Relaxed crystal structures

YSc3O6 (R3), relaxed in r2SCAN:
{"group": "R3", "cell": {"a": 5.445, "c": 14.358}, "sites": [["Y", "3a", 0, 0, 0.358], ["Sc", "3a", 0, 0, 0.1407], ["Sc", "3a", 0, 0, 0.6367], ["Sc", "3a", 0, 0, 0.8485], ["O", "9b", 0.3015, -0.0078, 0.2404], ["O", "9b", 0.6968, -0.0315, 0.7431]]}

YSc3O6 (R3), relaxed in PBEsol:
{"group": "R3", "cell": {"a": 5.422, "c": 14.256}, "sites": [["Y", "3a", 0, 0, 0.358], ["Sc", "3a", 0, 0, 0.1403], ["Sc", "3a", 0, 0, 0.6362], ["Sc", "3a", 0, 0, 0.8485], ["O", "9b", 0.3009, -0.0074, 0.2402], ["O", "9b", 0.6972, -0.0316, 0.7427]]}

YNb3O6 (P-62m), relaxed in r2SCAN:
{"group": "P-62m", "cell": {"a": 5.046, "c": 5.796}, "sites": [["Y", "1a", 0, 0, 0], ["Nb", "3g", 0.6625, 0, 0.5], ["O", "6i", 0.3251, 0, 0.2744]]}

YNb3O6 (C2/m), relaxed in r2SCAN:
{"group": "C2/m", "cell": {"a": 5.122, "b": 8.836, "c": 5.858, "beta": 103.46}, "sites": [["Y", "2c", 0, 0, 0.5], ["Nb", "2b", 0, 0.5, 0], ["Nb", "4g", 0, 0.1936, 0], ["O", "4i", 0.2107, 0, 0.1926], ["O", "8j", 0.2398, 0.3406, 0.2432]]}

Zr3TiO6 (R3), relaxed in r2SCAN:
{"group": "R3", "cell": {"a": 5.421, "c": 14.548}, "sites": [["Ti", "3a", 0, 0, 0.345], ["Zr", "3a", 0, 0, 0.1515], ["Zr", "3a", 0, 0, 0.654], ["Zr", "3a", 0, 0, 0.8492], ["O", "9b", 0.3062, 0.0035, 0.2519], ["O", "9b", 0.6893, 0.0057, 0.7505]]}

YNb3O6 (Cm), relaxed in r2SCAN:
{"group": "Cm", "cell": {"a": 5.205, "b": 8.857, "c": 5.982, "beta": 107.27}, "sites": [["Y", "2a", 0, 0, 0.5], ["Nb", "2a", 0.4682, 0, 0.014], ["Nb", "4b", 0.0401, 0.152, 0.0159], ["O", "2a", 0.2773, 0, 0.2789], ["O", "2a", 0.7815, 0, 0.7986], ["O", "4b", 0.2573, 0.3404, 0.2164], ["O", "4b", 0.7646, 0.3363, 0.7826]]}

YNb3O6 (P1), relaxed in r2SCAN:
{"group": "P1", "cell": {"a": 5.226, "b": 5.161, "c": 5.825, "alpha": 98.07, "beta": 97.52, "gamma": 120.22}, "sites": [["Y", "1a", 0.667, 0.333, 0.5], ["Nb", "1a", 0.4474, 0.4681, 0.0023], ["Nb", "1a", 0.8694, 0.1551, 0.0034], ["Nb", "1a", 0.1646, 0.8716, 0.0044], ["O", "1a", 0.2373, 0.2481, 0.2702], ["O", "1a", 0.7542, 0.7481, 0.7769], ["O", "1a", 0.8725, 0.5477, 0.1969], ["O", "1a", 0.5595, 0.9128, 0.2181], ["O", "1a", 0.4432, 0.1024, 0.7872], ["O", "1a", 0.0807, 0.433, 0.7774]]}

YNb3O6 (R32), relaxed in r2SCAN:
{"group": "R32", "cell": {"a": 5.045, "c": 17.396}, "sites": [["Y", "3a", 0, 0, 0], ["Nb", "9e", 0.6687, 0, 0.5], ["O", "18f", 0.3262, 0.001, 0.0915]]}
